Relaxed structures: Im-3m Li(110) on R3m NiS(02-21)

4 cells of Li(110) on 1 of NiS(02-21), with [1-11] along [10-1-2]; the film is strained by −1.1% and −3.6% in the plane and +1.2% along its normal. The learned potential PET-MAD placed the film on the substrate, for up to three pairs of terminations. DFT then relaxed up to 6 Å on each side of the interface, with the rest of the substrate held and the rest of the film rigid, and the same atoms of each slab alone.

The interface (20 Li, 15 Ni and 15 S atoms), relaxed in r2SCAN+rVV10:
50
Lattice="5.85 0 0 -1.8173 5.5605 0 0 0 35.84" pbc="T T F"
S 1.664 2.292 6.898
S 3.911 0.086 7.454
Ni 1.732 0.259 7.53
Ni -0.29 1.724 7.524
S -1.131 3.739 7.456
Ni 2.637 3.634 8.347
S 0.628 0.867 9.324
Ni 4.417 0.19 9.667
Ni -1.188 4.256 9.666
S 3.567 2.242 10.009
S 1.026 4.086 10.008
Ni 1.529 2.106 10.931
S 3.593 4.954 11.664
Ni 3.56 2.785 12.19
Ni 1.541 4.249 12.19
S 2.495 0.727 12.494
S -0.084 2.598 12.494
Ni 0.438 0.608 13.374
S 2.502 3.481 14.198
Ni 2.482 1.268 14.658
Ni 0.444 2.744 14.66
S 4.721 1.19 14.958
S -0.392 4.741 15.047
Ni 3.406 4.777 15.763
S 1.677 1.787 16.706
Ni 5.406 1.277 17.108
Ni -0.192 5.226 17.235
Ni 2.967 3.166 17.643
S 2.072 5.151 17.586
S -0.785 3.221 18.26
Li 1.084 1.781 19.053
Li 3.824 1.428 19.189
Li 3.729 4.844 19.307
Li 0.83 4.465 19.458
Li -0.489 2.931 21.515
Li 2.485 2.948 21.694
Li 0.925 0.3 21.819
Li 3.819 0.205 21.92
Li 1.841 1.576 24.221
Li 4.766 1.576 24.221
Li 0.933 4.356 24.221
Li 3.858 4.356 24.221
Li 0.838 0.19 26.653
Li 3.763 0.19 26.653
Li -0.071 2.97 26.653
Li 2.854 2.97 26.653
Li 1.833 1.595 29.029
Li 4.758 1.595 29.029
Li 0.924 4.375 29.029
Li 3.849 4.375 29.029

The slab of R3m NiS(02-21) alone (15 Ni and 15 S atoms), relaxed in r2SCAN+rVV10:
30
Lattice="5.85 0 0 -1.8173 5.5605 0 0 0 25.6" pbc="T T F"
S 1.664 2.292 7.192
S 3.911 0.086 7.748
Ni 1.732 0.259 7.824
Ni -0.29 1.724 7.818
S -1.131 3.739 7.75
Ni 2.637 3.634 8.641
S 0.628 0.867 9.618
Ni 4.417 0.19 9.961
Ni -1.188 4.256 9.96
S 3.567 2.242 10.303
S 1.026 4.086 10.302
Ni 1.529 2.106 11.226
S 3.593 4.954 11.958
Ni 3.56 2.785 12.484
Ni 1.541 4.249 12.484
S 2.495 0.727 12.788
S -0.084 2.598 12.788
Ni 0.428 0.592 13.645
S 2.468 3.482 14.498
Ni 2.431 1.253 14.97
Ni 0.41 2.707 14.962
S 4.678 1.151 15.26
S -0.451 4.742 15.278
Ni 3.382 4.8 16.154
S 1.62 1.746 17.037
Ni 5.275 1.509 17.33
Ni -0.1 5.14 17.414
Ni 3.087 3.089 17.825
S 2.087 5.039 17.893
S -0.799 3.345 18.454

The strained slab of Im-3m Li(110) alone (20 Li atoms), relaxed in r2SCAN+rVV10:
20
Lattice="5.85 0 0 -1.8173 5.5605 0 0 0 23.04" pbc="T T F"
Li 1.903 1.59 6.715
Li 4.828 1.59 6.715
Li 0.995 4.37 6.715
Li 3.92 4.37 6.715
Li 0.908 0.186 9.089
Li 3.833 0.186 9.089
Li -0.001 2.966 9.089
Li 2.924 2.966 9.089
Li 1.913 1.569 11.517
Li 4.838 1.569 11.517
Li 1.004 4.35 11.517
Li 3.929 4.35 11.517
Li 0.909 0.184 13.949
Li 3.834 0.184 13.949
Li 0.001 2.964 13.949
Li 2.926 2.964 13.949
Li 1.904 1.588 16.325
Li 4.829 1.588 16.325
Li 0.996 4.369 16.325
Li 3.921 4.369 16.325
